Relaxed surfaces of ZnGeCu2O4 (I-42d)

Miller indices refer to the conventional cell with roughly a = 4.4 Å, c = 22.8 Å. A slab's termination, or an adsorbate's site, needn't be the most stable one. Unless it was free, the lattice is the bulk crystal's, which may come from another functional.

A (112) slab (32 Cu, 16 Ge, 64 O and 16 Zn atoms), relaxed in r2SCAN with the first 48 atoms held:
128
Lattice="11.7294 0 0 0 12.4725 0 0 0 26.1637" pbc="T T F"
O 4.069 0.117 11.163
O 9.934 1.442 11.163
O 4.071 3.001 11.155
O 9.936 4.794 11.155
O 4.069 6.353 11.163
O 9.934 7.678 11.163
O 4.071 9.237 11.155
O 9.936 11.03 11.155
Ge 10.9 0 11.425
Ge 5.036 1.559 11.425
Zn 10.9 3.118 11.425
Zn 5.036 4.677 11.425
Ge 10.9 6.236 11.425
Ge 5.036 7.795 11.425
Zn 10.9 9.354 11.425
Zn 5.036 10.913 11.425
O 5.618 1.563 13.082
O 11.482 6.232 13.082
O 5.618 7.799 13.082
O 11.482 12.468 13.082
O 11.42 3.122 13.307
O 5.556 4.673 13.307
O 11.42 9.358 13.307
O 5.556 10.909 13.307
Cu 7.381 1.687 13.556
Cu 1.516 6.108 13.556
Cu 7.381 7.924 13.556
Cu 1.516 12.344 13.556
Cu 1.448 3.247 13.804
Cu 7.312 4.549 13.804
Cu 1.448 9.483 13.804
Cu 7.312 10.785 13.804
O 9.107 1.676 14.161
O 3.24 3.235 14.169
O 9.105 4.56 14.169
O 3.243 6.119 14.161
O 9.107 7.912 14.161
O 3.24 9.471 14.169
O 9.105 10.797 14.169
O 3.243 12.356 14.161
Zn 10.072 0 14.431
Zn 4.207 1.559 14.431
Ge 10.072 3.118 14.431
Ge 4.207 4.677 14.431
Zn 10.072 6.236 14.431
Zn 4.207 7.795 14.431
Ge 10.072 9.354 14.431
Ge 4.207 10.913 14.431
O 7.566 4.342 7.437
O 1.701 9.689 7.437
O 11.424 2.088 7.736
O 2.025 3.768 7.708
O 7.89 10.264 7.708
O 5.559 11.944 7.736
Cu 9.269 4.457 7.928
Cu 3.404 9.575 7.928
O 5.237 2.816 7.978
O 11.076 4.867 7.998
Cu 3.336 4.972 8.017
O 5.042 5.682 7.965
O 10.907 8.35 7.965
Cu 9.2 9.059 8.017
O 5.212 9.164 7.998
O 11.102 11.216 7.978
Cu 9.649 1.776 8.096
Cu 3.397 2.223 8.14
Cu 9.262 11.809 8.14
Cu 3.784 12.256 8.096
Zn 0.44 0.346 8.339
Zn 6.304 1.213 8.339
O 2.308 0.734 8.424
O 8.172 0.825 8.424
Ge 0.448 3.529 8.399
Ge 6.129 4.292 8.365
Ge 0.264 9.74 8.365
Ge 6.312 10.503 8.399
Zn 11.39 6.651 8.533
Zn 5.525 7.381 8.533
O 0.603 3.321 10.148
O 6.45 4.528 10.099
O 0.585 9.504 10.099
O 6.468 10.71 10.148
O 0.506 0.107 10.336
O 6.371 1.452 10.336
O 0.494 6.372 10.268
O 6.358 7.659 10.268
Cu 8.199 4.733 10.59
Cu 2.335 9.298 10.59
Cu 2.321 3.069 10.702
Cu 2.275 6.379 10.744
Cu 8.14 7.652 10.744
Cu 8.186 10.963 10.702
Cu 2.281 0.162 10.754
Cu 8.146 1.397 10.754
O 10.601 3.148 16.106
O 4.742 4.714 16.115
O 10.607 9.317 16.115
O 4.737 10.883 16.106
O 10.557 6.292 16.243
O 4.692 7.739 16.243
O 10.573 0.029 16.29
O 4.708 1.53 16.29
Cu 0.652 2.91 16.564
Cu 6.517 11.121 16.564
Cu 0.611 0.152 16.692
Cu 6.475 1.407 16.692
Cu 6.506 4.913 16.689
Cu 0.641 9.119 16.689
Zn 8.919 3.152 17.121
Zn 3.036 4.673 17.121
Zn 8.901 9.359 17.121
Zn 3.054 10.88 17.121
O 2.356 0.129 17.233
O 8.221 1.43 17.233
O 2.359 2.939 17.219
O 8.224 11.093 17.219
O 8.233 4.891 17.42
O 2.368 9.141 17.42
Ge 9.342 6.312 17.524
O 2.276 6.372 17.463
Ge 3.477 7.72 17.524
O 8.141 7.66 17.463
Ge 9.38 0.024 17.733
Ge 3.516 1.536 17.733
Cu 0.366 6.476 17.753
Cu 6.231 7.555 17.753
O 10.517 6.425 18.79
O 4.653 7.607 18.79

A (001) slab (4 Cu, 2 Ge, 8 O and 2 Zn atoms), relaxed in r2SCAN:
16
Lattice="4.4097 0 0 0 4.4097 0 0 0 25.4473" pbc="T T F"
Cu 0.138 2.218 8.275
O 3.222 1.092 8.831
O 1.464 3.342 8.831
Zn 0.139 0.014 9.872
Ge 2.344 2.218 9.892
O 1.294 1.222 10.901
O 3.393 3.215 10.9
Cu 1.394 1.102 12.724
Cu 3.302 3.307 12.724
O 1.294 0.982 14.546
O 3.393 3.4 14.547
Zn 0.139 2.191 15.575
Ge 2.344 4.397 15.555
O 3.222 1.113 16.617
O 1.464 3.272 16.616
Cu 0.138 4.397 17.173

A (112) slab (16 Cu, 8 Ge, 32 O and 8 Zn atoms), relaxed in r2SCAN with the first 32 atoms held:
64
Lattice="6.2363 0 0 0 11.7294 0 0 0 24.5072" pbc="T T F"
O 3.122 0.582 10.076
O 1.555 6.447 10.076
O 6.232 0.52 10.301
O 4.681 6.385 10.301
Cu 3.247 2.345 10.55
Cu 1.431 8.209 10.55
Cu 6.108 2.277 10.798
Cu 4.806 8.141 10.798
O 3.235 4.071 11.155
O 6.119 4.069 11.163
O 1.442 9.936 11.155
O 4.794 9.934 11.163
Zn 1.559 5.036 11.425
Ge 4.677 5.036 11.425
Ge 0 10.9 11.425
Zn 3.118 10.9 11.425
O 4.673 5.618 13.082
O 0.004 11.482 13.082
O 1.563 5.556 13.307
O 3.114 11.42 13.307
Cu 0.128 1.516 13.556
Cu 4.549 7.381 13.556
Cu 2.99 1.448 13.804
Cu 1.687 7.312 13.804
O 0.117 3.243 14.161
O 3.001 3.24 14.169
O 1.676 9.105 14.169
O 4.56 9.107 14.161
Ge 1.559 4.207 14.431
Zn 4.677 4.207 14.431
Zn 0 10.072 14.431
Ge 3.118 10.072 14.431
O 0.836 1.966 7.789
O 3.841 7.83 7.789
O 3.779 2.053 7.85
Cu 2.185 3.192 7.881
O 2.464 5.145 7.869
O 0.898 7.918 7.85
Cu 2.492 9.057 7.881
O 2.214 11.009 7.869
Cu 6.016 3.398 7.987
O 5.87 5.271 7.999
Cu 4.897 9.263 7.987
O 5.044 11.136 7.999
Zn 0.556 0.183 8.387
Ge 3.573 0.358 8.355
Zn 4.121 6.047 8.387
Ge 1.104 6.223 8.355
O 1.559 4.759 16.096
O 3.118 10.624 16.096
O 4.709 4.724 16.288
O 6.205 10.588 16.288
Cu 3.338 0.678 16.538
Cu 1.34 6.542 16.538
Cu 6.055 0.622 16.69
Cu 4.858 6.487 16.69
Zn 1.575 3.038 17.074
Zn 3.103 8.903 17.074
O 3.306 2.374 17.226
O 6.083 2.366 17.232
O 1.371 8.239 17.226
O 4.831 8.231 17.232
Ge 4.698 3.535 17.731
Ge 6.215 9.399 17.731

A (110) slab (16 Cu, 8 Ge, 32 O and 8 Zn atoms), relaxed in r2SCAN with the first 24 atoms held:
64
Lattice="6.2363 0 0 -3.1181 11.3073 0 0 0 26.4997" pbc="T T F"
O 3.122 1.001 11.634
Cu 3.247 2.827 11.623
O 3.235 4.652 11.747
O -0.117 4.652 11.755
Ge -1.559 5.654 11.751
Zn 1.559 5.654 11.751
O -0.004 1.001 11.868
Cu -0.128 2.827 11.88
O -1.563 6.655 13.193
Cu -1.687 8.48 13.182
Ge 0 0 13.31
Zn 3.118 0 13.31
O -1.676 10.306 13.306
O 1.676 10.306 13.314
O 1.563 6.655 13.427
Cu 1.687 8.48 13.439
Cu 0.128 2.827 14.741
O 0.004 1.001 14.753
O 0.117 4.652 14.865
O 3.001 4.652 14.873
Zn -1.559 5.654 14.869
Ge 1.559 5.654 14.869
O 3.114 1.001 14.986
Cu 2.99 2.827 14.998
O -1.868 10.899 6.569
Ge 6.056 0.551 6.904
O 1.589 10.606 7.037
Zn -0.19 11.175 7.176
O 2.014 7.029 7.282
Cu 1.82 8.821 7.355
O 0.29 4.845 8.282
Cu 0.242 3.006 8.544
O 3.087 4.71 8.512
Ge 1.736 5.879 8.505
O 0.009 1.212 8.619
O 3.088 1.056 8.781
Cu 3.004 2.886 8.809
Zn -1.422 5.397 8.788
Zn 0.036 0.036 10.135
O 1.574 6.654 10.094
Cu 1.473 8.497 10.053
O -1.41 10.295 10.126
Ge 3.144 0.017 10.186
O 1.475 10.327 10.193
O -1.521 6.63 10.287
Cu -1.395 8.47 10.304
Cu -1.251 8.77 15.888
O 1.555 6.812 16.211
Cu 1.5 8.699 16.242
O -1.499 6.92 16.288
Ge 3.277 0.312 16.615
O 1.572 10.525 16.65
Zn 0.028 0.483 16.663
O 0.425 2.342 16.822
O -1.359 10.626 16.806
Cu 3.443 3.328 17.74
Cu -0.11 3.757 17.706
O 3.554 1.52 17.796
Zn 1.5 5.802 17.883
Ge -1.693 6.412 17.991
O 3.258 5.17 18.104
Cu -1.698 9.321 18.124
O -0.255 5.463 18.477
O -2.065 7.769 18.98

A (103) slab (24 Cu, 12 Ge, 48 O and 12 Zn atoms), relaxed in r2SCAN with the first 38 atoms held:
96
Lattice="8.8194 0 0 -2.2049 13.0999 0 0 0 25.5588" pbc="T T F"
O 1.182 11.036 10.773
O 5.592 11.036 10.773
Cu 3.489 2.31 10.876
Cu 7.899 2.31 10.876
O -1.023 6.685 10.98
O 3.387 6.685 10.98
Ge 0 5.307 11.352
Ge 4.41 5.307 11.352
O 3.393 3.926 11.729
O 7.803 3.926 11.729
O -1.188 12.761 11.789
O 3.222 12.761 11.789
Cu -1.102 8.212 11.985
Cu 3.307 8.212 11.985
Zn 0 11.3 12.304
Zn 4.41 11.3 12.304
O 1.023 5.658 12.735
O 5.432 5.658 12.735
Cu 0.921 1.197 12.779
Cu 5.331 1.197 12.779
O -1.182 9.836 12.823
O 3.227 9.836 12.823
Zn 2.205 4.194 13.255
Zn 6.615 4.194 13.255
Cu 1.102 7.282 13.574
Cu 5.512 7.282 13.574
O 1.017 2.732 13.77
O 5.427 2.732 13.77
O 1.188 11.568 13.83
O 5.598 11.568 13.83
Ge 2.205 10.187 14.207
Ge 6.615 10.187 14.207
O 1.182 8.809 14.579
O 5.592 8.809 14.579
Cu 3.489 0.084 14.683
Cu 7.899 0.084 14.683
O 3.387 4.458 14.786
O 7.797 4.458 14.786
O -0.687 9.215 7.039
O 3.824 9.202 6.977
O 1.17 2.141 7.728
O 6.324 2.216 7.711
Cu 8.155 2.239 7.69
O -0.969 6.318 7.887
O 3.445 6.34 7.876
Ge -0.238 7.838 7.906
Ge 4.218 7.837 7.89
Cu 3.526 10.553 8.14
Cu -0.913 10.606 8.175
Zn 6.368 0.646 8.66
Zn 1.93 0.829 8.753
O 1.206 7.921 8.885
O 5.635 7.903 8.912
Cu 1.104 3.442 8.978
Cu 5.867 3.431 8.966
O 3.188 12.147 8.984
O -1.2 12.215 9.009
Zn 2.249 6.296 9.377
Zn 6.646 6.252 9.388
Cu 1.26 9.506 9.79
Cu 5.689 9.491 9.819
O 3.454 0.733 9.933
O 5.401 4.918 9.959
O 1.04 4.959 9.992
O 7.725 0.655 10.113
Ge 2.186 12.42 10.408
Ge 6.59 12.419 10.418
Ge 4.386 3.074 15.141
Ge -0.019 3.074 15.151
O 3.316 1.739 15.447
O 7.864 1.661 15.626
O 3.248 10.536 15.564
O -1.218 10.572 15.603
Cu -0.923 5.998 15.753
Cu 3.461 5.992 15.757
Zn 0.029 9.237 16.171
Zn 4.456 9.199 16.182
O 5.415 3.277 16.55
O 0.984 3.349 16.575
Cu -0.745 12.061 16.592
Cu 3.314 12.052 16.58
O -0.974 7.584 16.66
O 3.406 7.578 16.664
Zn 6.339 1.562 16.804
Zn 1.959 1.75 16.9
Cu 5.735 4.876 17.387
Cu 1.288 4.95 17.416
Ge 6.412 7.632 17.66
Ge 1.978 7.681 17.664
O 5.643 9.131 17.689
O 1.242 9.198 17.665
O 1.917 0.178 17.845
O 5.582 0.251 17.831
Cu 3.748 0.153 17.867
O 6.005 6.247 18.537
O 1.541 6.322 18.567
